Relaxed point defects in InN (P63mc)

Each is one defect in a periodic cell, named by the atoms that it adds and removes. Nearby atoms may have rearranged, and its site needn't be the most stable one. Unless it was free, the lattice is the bulk crystal's, which may come from another functional.

One In vacancy (In27N28), relaxed in r2SCAN:
55
Lattice="-1.7738 9.2168 0 -7.0951 -6.1445 5.7221 14.1902 12.2891 0" pbc="T T T"
In 7.141 14.283 0.006
In 8.876 17.37 0.005
In 2.026 5.226 0.08
In 12.23 17.575 0.081
N 7.153 8.059 2.008
N -1.753 -1.062 2.12
N 5.348 5.065 2.148
N 0.037 8.199 2.082
N 3.583 8.182 2.139
N 1.794 11.228 2.087
N 5.33 11.249 2.145
N 8.946 11.242 2.135
N 10.655 14.315 2.121
N -1.732 5.123 2.184
N 1.801 5.113 2.188
In 7.137 10.147 2.199
N 7.13 14.287 2.173
N 8.902 17.367 2.173
In -3.501 -2.093 2.838
In -1.781 0.985 2.813
In -3.517 4.045 2.843
In 3.593 4.035 2.844
In 5.367 7.139 2.832
In -1.729 7.213 2.824
In 1.804 7.199 2.841
In 3.565 10.218 2.822
In 5.353 13.288 2.844
In 8.908 13.276 2.834
In 7.123 16.337 2.838
N 0.017 2.053 2.903
In 0.054 10.216 2.853
In 0.031 4.131 2.961
N 5.314 7.144 4.946
N -3.571 -2.181 5.014
N -1.865 0.901 5.014
N -5.322 1.007 5.003
N 3.619 4.033 5.004
N -3.55 4.072 4.997
N -1.749 7.177 4.985
N 1.819 7.177 4.996
N 0.112 10.139 5.032
N 3.595 10.249 4.999
N 5.414 13.364 5.011
N 0.028 4.141 5.226
N -7.123 -2.552 5.277
In 0.012 1.932 5.373
N -6.98 -3.618 5.601
In -7.03 2.218 5.634
In -5.44 4.948 5.639
In -1.761 -1.102 5.718
In -3.513 2.041 5.709
In 1.906 5.149 5.651
In -1.832 5.156 5.667
In 5.359 5.188 5.67
In 3.637 8.177 5.673

One N vacancy (In28N27), relaxed in r2SCAN:
55
Lattice="-1.7738 9.2168 0 -7.0951 -6.1445 5.7221 14.1902 12.2891 0" pbc="T T T"
In 0 2.049 0.014
In 7.095 8.193 0.014
N -1.754 -1.011 2.16
N -3.517 2.044 2.16
N -1.762 5.099 2.156
N 1.754 5.108 2.16
N 5.323 5.126 2.156
N -0.011 8.213 2.157
N 3.545 8.183 2.157
N 7.095 8.194 2.174
N 1.744 11.268 2.16
N 5.314 11.26 2.159
N 8.863 11.263 2.156
N 7.107 14.347 2.159
N 8.87 17.415 2.156
In -3.546 -2.039 2.847
In -1.734 1.039 2.836
In -0.001 4.054 2.834
In 3.535 10.236 2.846
In -0.036 10.26 2.837
In 5.327 13.314 2.842
In 8.878 13.311 2.847
In -3.551 4.096 2.851
In 3.55 4.104 2.85
In -1.765 7.157 2.855
In 1.766 7.172 2.852
In 5.323 7.17 2.859
In 7.091 10.242 2.858
In 7.097 16.392 2.858
N -3.544 -2.041 5.016
N -5.319 1.025 5.017
N -1.759 1.031 4.998
N -7.105 4.105 5.043
N -3.552 4.096 5.02
N -0.001 4.081 4.997
N 3.549 4.102 5.019
N -1.769 7.163 5.021
N 1.772 7.169 5.019
N 5.333 7.175 5.043
N -0.013 10.248 4.999
N 3.539 10.24 5.015
N 7.095 10.229 5.042
N 5.325 13.31 5.014
In -5.316 -1.02 5.709
In -1.767 -1.023 5.704
In -7.094 2.044 5.706
In -3.544 2.048 5.705
In -5.317 5.129 5.709
In -1.775 5.114 5.707
In 1.771 5.119 5.704
In 5.327 5.114 5.708
In -0.001 8.195 5.708
In 3.542 8.195 5.709
In 1.769 11.27 5.703
In 5.312 11.265 5.704

Zn in place of one In atom (In35N36Zn, charge -1), loosely relaxed in r2SCAN:
72
Lattice="10.6427 0 0 5.3213 9.2168 0 0 0 11.4442" pbc="T T T"
N 10.644 2.042 2.054
N 3.553 2.047 2.158
N 7.094 2.045 2.156
N 5.325 5.119 2.166
N 8.87 5.118 2.155
N 12.42 5.119 2.156
N 7.098 8.187 2.155
N 10.644 8.19 2.159
N 14.19 8.187 2.158
In 1.745 1.039 2.798
In 5.322 1.023 2.844
In 8.9 1.039 2.8
In 3.546 4.092 2.846
In 7.102 4.091 2.845
In 10.645 4.056 2.798
In 5.323 7.172 2.846
In 8.867 7.163 2.841
In 12.42 7.163 2.843
N 1.781 1.029 4.988
N 5.33 1.028 5.022
N 8.878 1.028 4.989
N 3.555 4.099 5.022
N 7.106 4.098 5.021
N 10.652 4.097 4.987
N 5.329 7.175 5.023
N 8.875 7.171 5.019
N 12.426 7.17 5.021
In 3.547 2.046 5.71
In 7.114 2.045 5.71
In 10.652 2.052 5.693
In 5.331 5.125 5.708
In 8.889 5.119 5.709
In 12.415 5.118 5.71
In 7.105 8.21 5.71
In 10.651 8.196 5.712
In 14.198 8.209 5.71
N 10.643 2.046 7.85
N 3.54 2.041 7.884
N 7.106 2.04 7.884
N 5.324 5.12 7.878
N 8.881 5.113 7.883
N 12.409 5.113 7.884
N 7.097 8.205 7.884
N 10.644 8.19 7.883
N 14.19 8.203 7.884
In 1.75 1.038 8.626
In 5.322 1.025 8.577
In 8.893 1.037 8.625
In 3.547 4.094 8.573
In 7.099 4.093 8.573
In 10.644 4.066 8.625
In 5.322 7.171 8.573
In 8.866 7.165 8.578
In 12.42 7.165 8.578
N 5.329 1.035 10.748
N 3.564 4.103 10.74
N 7.102 4.101 10.74
N 5.331 7.17 10.74
N 8.871 7.167 10.749
N 12.433 7.166 10.749
N 1.706 1.079 10.783
N 8.954 1.072 10.783
N 10.657 4.003 10.782
In 3.519 2.049 11.425
In 7.142 2.045 11.424
Zn 10.65 2.05 11.439
In 5.333 5.127 11.436
In 8.905 5.091 11.422
In 12.403 5.091 11.423
In 7.091 8.236 11.423
In 10.652 8.196 11.428
In 14.214 8.234 11.425

Zn in place of one In atom (In35N36Zn, charge +1), loosely relaxed in r2SCAN:
72
Lattice="10.6427 0 0 5.3213 9.2168 0 0 0 11.4442" pbc="T T T"
N 10.641 2.046 2.029
N 3.546 2.046 2.144
N 7.092 2.048 2.144
N 8.862 5.12 2.142
N 12.414 5.119 2.144
N 7.093 8.184 2.144
N 10.64 8.191 2.149
N 14.188 8.188 2.145
N 5.315 5.116 2.153
In 1.739 1.03 2.793
In 5.317 1.019 2.841
In 8.891 1.034 2.8
In 3.537 4.089 2.845
In 7.093 4.092 2.842
In 10.632 4.06 2.794
In 5.317 7.166 2.843
In 8.863 7.162 2.839
In 12.41 7.164 2.841
N 1.774 1.027 4.975
N 5.325 1.028 5.014
N 8.875 1.028 4.978
N 3.547 4.096 5.016
N 7.1 4.097 5.013
N 10.645 4.095 4.975
N 5.324 7.172 5.014
N 8.872 7.171 5.012
N 12.422 7.171 5.013
In 3.542 2.044 5.701
In 7.111 2.047 5.701
In 10.651 2.053 5.683
In 5.326 5.123 5.698
In 8.884 5.119 5.698
In 12.409 5.119 5.7
In 7.101 8.207 5.699
In 10.647 8.196 5.705
In 14.196 8.208 5.701
N 10.64 2.045 7.839
N 3.532 2.037 7.877
N 7.101 2.038 7.877
N 5.315 5.115 7.868
N 8.875 5.11 7.873
N 12.401 5.111 7.877
N 7.09 8.201 7.873
N 10.638 8.189 7.876
N 14.186 8.201 7.877
In 1.744 1.03 8.608
In 5.317 1.021 8.562
In 8.89 1.034 8.601
In 3.539 4.09 8.558
In 7.091 4.092 8.557
In 10.634 4.065 8.607
In 5.317 7.165 8.557
In 8.86 7.162 8.561
In 12.413 7.164 8.563
N 5.329 1.036 10.737
N 3.552 4.099 10.728
N 7.096 4.103 10.727
N 5.327 7.167 10.727
N 8.869 7.17 10.736
N 12.429 7.17 10.738
N 1.689 1.075 10.774
N 8.964 1.079 10.769
N 10.645 3.996 10.773
In 3.52 2.052 11.42
In 7.141 2.058 11.419
Zn 10.657 2.06 11.437
In 5.328 5.126 11.428
In 8.896 5.101 11.416
In 12.403 5.097 11.42
In 7.09 8.226 11.417
In 10.649 8.198 11.423
In 14.219 8.228 11.42

Zn in place of one In atom (In35N36Zn, atomic moments summing to 0.8 μB), loosely relaxed in r2SCAN:
72
Lattice="10.6427 0 0 5.3213 9.2168 0 0 0 11.4442" pbc="T T T"
Zn 10.667 2.062 0.001
N 10.647 2.043 2.038
N 8.869 5.118 2.149
N 12.421 5.117 2.15
N 3.553 2.043 2.152
N 7.098 2.045 2.151
N 5.322 5.114 2.162
N 7.1 8.183 2.151
N 10.647 8.189 2.157
N 14.194 8.186 2.153
In 1.745 1.03 2.801
In 5.325 1.019 2.846
In 8.899 1.033 2.804
In 3.544 4.088 2.849
In 7.101 4.09 2.847
In 10.641 4.058 2.798
In 5.325 7.167 2.848
In 8.869 7.161 2.845
In 12.42 7.162 2.845
N 1.781 1.026 4.985
N 5.331 1.028 5.02
N 8.881 1.027 4.986
N 3.554 4.096 5.021
N 7.106 4.096 5.02
N 10.652 4.095 4.982
N 5.331 7.172 5.02
N 8.878 7.17 5.019
N 12.429 7.169 5.019
In 3.548 2.044 5.708
In 7.116 2.045 5.707
In 10.655 2.052 5.689
In 5.332 5.122 5.704
In 8.889 5.118 5.705
In 12.415 5.117 5.707
In 7.106 8.206 5.707
In 10.653 8.195 5.709
In 14.202 8.207 5.707
N 10.647 2.045 7.846
N 3.54 2.037 7.885
N 7.108 2.037 7.885
N 5.322 5.116 7.875
N 8.881 5.111 7.881
N 12.408 5.111 7.884
N 7.097 8.201 7.882
N 10.646 8.189 7.881
N 14.192 8.201 7.884
In 1.751 1.033 8.615
In 5.324 1.021 8.569
In 8.898 1.035 8.608
In 3.547 4.091 8.564
In 7.098 4.093 8.564
In 10.643 4.066 8.614
In 5.324 7.166 8.564
In 8.868 7.163 8.569
In 12.421 7.164 8.569
N 5.334 1.034 10.745
N 3.559 4.098 10.735
N 7.102 4.102 10.734
N 5.333 7.165 10.735
N 8.875 7.169 10.743
N 12.435 7.169 10.745
N 1.696 1.074 10.78
N 8.963 1.074 10.776
N 10.651 3.995 10.778
In 3.524 2.05 11.427
In 7.144 2.057 11.426
In 5.333 5.124 11.436
In 8.902 5.098 11.422
In 12.408 5.094 11.424
In 7.095 8.227 11.424
In 10.655 8.195 11.431
In 14.224 8.225 11.427

One interstitial H atom (HIn36N36, charge +1), loosely relaxed in r2SCAN:
73
Lattice="10.6427 0 0 5.3213 9.2168 0 0 0 11.4442" pbc="T T T"
H 11.629 2.625 1.751
N 7.129 2.063 2.149
N 10.79 2.132 2.102
N 8.832 5.135 2.149
N 7.091 8.151 2.149
N 14.222 8.212 2.149
N 3.534 2.026 2.165
N 5.291 5.101 2.151
N 12.392 5.114 2.164
N 10.654 8.196 2.157
In 5.341 1.027 2.845
In 8.846 1.01 2.849
In 12.431 7.181 2.844
In 1.867 0.9 2.941
In 3.527 4.082 2.859
In 7.069 4.111 2.855
In 10.581 4.238 2.944
In 5.323 7.137 2.855
In 8.88 7.174 2.851
N 5.342 1.032 5.009
N 8.911 1.049 4.99
N 3.546 4.096 5.021
N 7.099 4.108 5.018
N 5.334 7.166 5.018
N 8.884 7.178 5.017
N 12.434 7.183 5.009
N 1.79 1.014 5.07
N 10.642 4.117 5.072
In 3.577 2.056 5.723
In 7.111 2.062 5.701
In 10.668 2.064 5.74
In 5.317 5.119 5.716
In 8.853 5.143 5.739
In 12.437 5.143 5.724
In 7.105 8.17 5.738
In 10.658 8.202 5.71
In 14.209 8.201 5.7
N 3.544 2.04 7.885
N 7.086 2.044 7.866
N 10.634 2.041 7.907
N 5.305 5.108 7.882
N 8.85 5.121 7.896
N 12.41 5.118 7.886
N 7.088 8.173 7.895
N 10.639 8.187 7.879
N 14.185 8.183 7.865
In 8.844 1.008 8.546
In 1.778 1.006 8.556
In 5.317 1.017 8.57
In 3.534 4.086 8.578
In 7.078 4.09 8.57
In 10.631 4.107 8.556
In 5.31 7.154 8.569
In 8.869 7.167 8.581
In 12.41 7.165 8.57
N 1.76 1.01 10.734
N 5.307 1.021 10.743
N 8.817 0.993 10.724
N 3.528 4.083 10.75
N 7.083 4.095 10.74
N 10.625 4.09 10.734
N 5.314 7.157 10.739
N 8.868 7.167 10.749
N 12.407 7.156 10.743
In 10.589 2.016 11.255
In 3.532 2.035 11.428
In 7.07 2.054 11.419
In 5.304 5.11 11.425
In 8.854 5.12 11.421
In 12.398 5.112 11.427
In 7.087 8.18 11.421
In 10.641 8.191 11.43
In 14.183 8.167 11.419

One interstitial H atom (HIn36N36, charge -1), relaxed in r2SCAN:
73
Lattice="10.6427 0 0 5.3213 9.2168 0 0 0 11.4442" pbc="T T T"
In 10.66 1.967 0.024
In 7.026 8.248 0.025
In 14.286 8.244 0.013
H 0.023 0.006 0.74
N 3.558 2.05 2.16
N 7.114 2.049 2.161
N 10.659 2.114 2.218
N 5.336 5.13 2.161
N 8.886 5.127 2.16
N 12.429 5.126 2.161
N 7.161 8.169 2.219
N 10.657 8.193 2.16
N 14.156 8.169 2.205
In 1.769 1.02 2.836
In 5.335 1.021 2.841
In 8.904 1.017 2.832
In 3.556 4.104 2.841
In 7.116 4.105 2.841
In 5.335 7.196 2.833
In 10.656 4.128 2.876
In 8.906 7.159 2.874
In 12.409 7.16 2.871
N 1.795 1.036 5.015
N 5.341 1.025 5.013
N 8.888 1.034 5.012
N 3.559 4.11 5.013
N 7.123 4.11 5.013
N 10.661 4.124 5.05
N 5.34 7.178 5.013
N 8.902 7.171 5.047
N 12.422 7.171 5.044
In 3.57 2.06 5.696
In 7.113 2.06 5.693
In 10.662 2.064 5.694
In 5.341 5.128 5.692
In 8.888 5.132 5.745
In 12.436 5.131 5.741
In 7.118 8.202 5.693
In 10.662 8.204 5.741
In 14.205 8.201 5.694
N 3.57 2.058 7.859
N 7.095 2.058 7.856
N 10.654 2.053 7.861
N 5.333 5.107 7.853
N 8.882 5.126 7.914
N 12.425 5.124 7.911
N 7.106 8.197 7.859
N 10.653 8.193 7.912
N 14.199 8.194 7.86
In 1.792 1.033 8.548
In 8.872 1.032 8.543
In 5.332 7.16 8.541
In 5.333 1.033 8.576
In 3.564 4.097 8.577
In 7.101 4.096 8.578
In 10.653 4.082 8.603
In 8.862 7.183 8.604
In 12.44 7.179 8.601
N 5.341 1.031 10.744
N 1.844 1.065 10.687
N 8.835 1.061 10.68
N 3.565 4.104 10.744
N 7.116 4.104 10.746
N 5.336 7.112 10.677
N 10.66 4.067 10.773
N 8.849 7.2 10.774
N 12.464 7.194 10.77
In 3.575 2.06 11.427
In 7.109 2.06 11.428
In 5.341 5.121 11.426
In 8.891 5.134 11.434
In 12.431 5.13 11.434
In 10.659 8.196 11.434
